Relaxed surfaces of Ta6C5 (C2/m)

Miller indices refer to the conventional cell with roughly a = 5.5 Å, b = 9.5 Å, c = 5.5 Å, beta = 109.7°. A slab's termination, or an adsorbate's site, needn't be the most stable one. Unless it was free, the lattice is the bulk crystal's, which may come from another functional.

A (131) slab (20 C and 24 Ta atoms), relaxed in RPBE:
44
Lattice="7.0766 0 0 2.8325 8.5124 0 0 0 21.7594" pbc="T T F"
C 5.66 2.872 7.392
C 7.056 7.078 7.413
C 2.868 8.475 7.393
C 2.849 1.417 7.455
C 1.457 4.279 7.467
Ta 6.47 4.917 7.633
Ta 9.095 6.48 7.648
Ta 4.993 0.715 7.653
Ta 7.738 2.109 7.654
Ta 3.524 3.403 7.653
Ta 5.035 7.925 7.672
C 0.733 2.13 9.743
C 3.552 3.545 9.731
Ta 1.452 4.262 9.734
C 6.383 4.955 9.734
C 2.124 6.385 9.742
Ta 2.828 1.429 9.833
Ta 5.677 2.865 9.81
Ta 4.236 5.671 9.847
Ta 7.075 7.058 9.811
C 4.937 7.809 9.762
Ta 2.841 8.505 9.785
Ta 0.703 2.1 11.949
Ta 3.552 3.537 11.926
Ta 2.137 6.42 11.949
Ta 4.976 7.807 11.913
C 7.073 0.011 12.025
Ta 4.927 0.703 12.025
C 2.827 1.42 12.028
C 5.647 2.836 12.016
Ta 6.371 4.973 11.974
C 4.275 5.669 11.997
C 7.088 7.093 12.017
Ta 6.986 0.048 14.126
Ta 2.855 1.563 14.107
Ta 5.718 2.856 14.105
Ta 8.463 4.251 14.107
Ta 4.177 5.553 14.087
Ta 7.193 6.998 14.111
C 4.923 0.686 14.293
C 3.53 3.548 14.305
C 2.156 6.4 14.347
C 0.719 2.093 14.367
C 6.344 5.003 14.366

A (131) slab with O added as an adsorbate (20 C, 1 O and 24 Ta atoms), relaxed in RPBE with the first 22 atoms held:
45
Lattice="7.0766 0 0 2.8325 8.5124 0 0 0 21.7594" pbc="T T F"
C 5.66 2.872 6.142
C 2.868 8.475 6.143
C 2.849 1.417 6.205
C 1.457 4.279 6.217
C 7.056 7.078 6.163
Ta 4.993 0.715 6.403
Ta 7.738 2.109 6.404
Ta 3.524 3.403 6.403
Ta 6.47 4.917 6.383
Ta 9.095 6.48 6.398
Ta 5.035 7.925 6.422
C 0.733 2.13 8.493
C 3.552 3.545 8.481
Ta 1.452 4.262 8.484
C 6.383 4.955 8.484
C 2.124 6.385 8.492
C 4.937 7.809 8.512
Ta 2.841 8.505 8.535
Ta 2.828 1.429 8.583
Ta 5.677 2.865 8.56
Ta 4.236 5.671 8.597
Ta 7.075 7.058 8.561
Ta 0.707 2.116 10.7
Ta 3.55 3.537 10.682
Ta 6.395 4.966 10.721
Ta 2.13 6.402 10.699
Ta 4.968 7.807 10.662
C 7.078 0.006 10.773
Ta 4.938 0.697 10.767
C 2.833 1.411 10.784
C 5.645 2.835 10.76
C 4.285 5.669 10.752
C 7.076 7.096 10.774
Ta 5.722 2.86 12.845
Ta 8.47 4.245 12.832
Ta 4.166 5.546 12.834
Ta 6.984 0.048 12.858
Ta 2.849 1.572 12.854
Ta 7.197 6.983 12.855
C 4.925 0.687 13.049
O 4.98 7.792 12.986
C 0.711 2.095 13.121
C 3.54 3.542 13.061
C 6.344 4.989 13.121
C 2.157 6.396 13.107
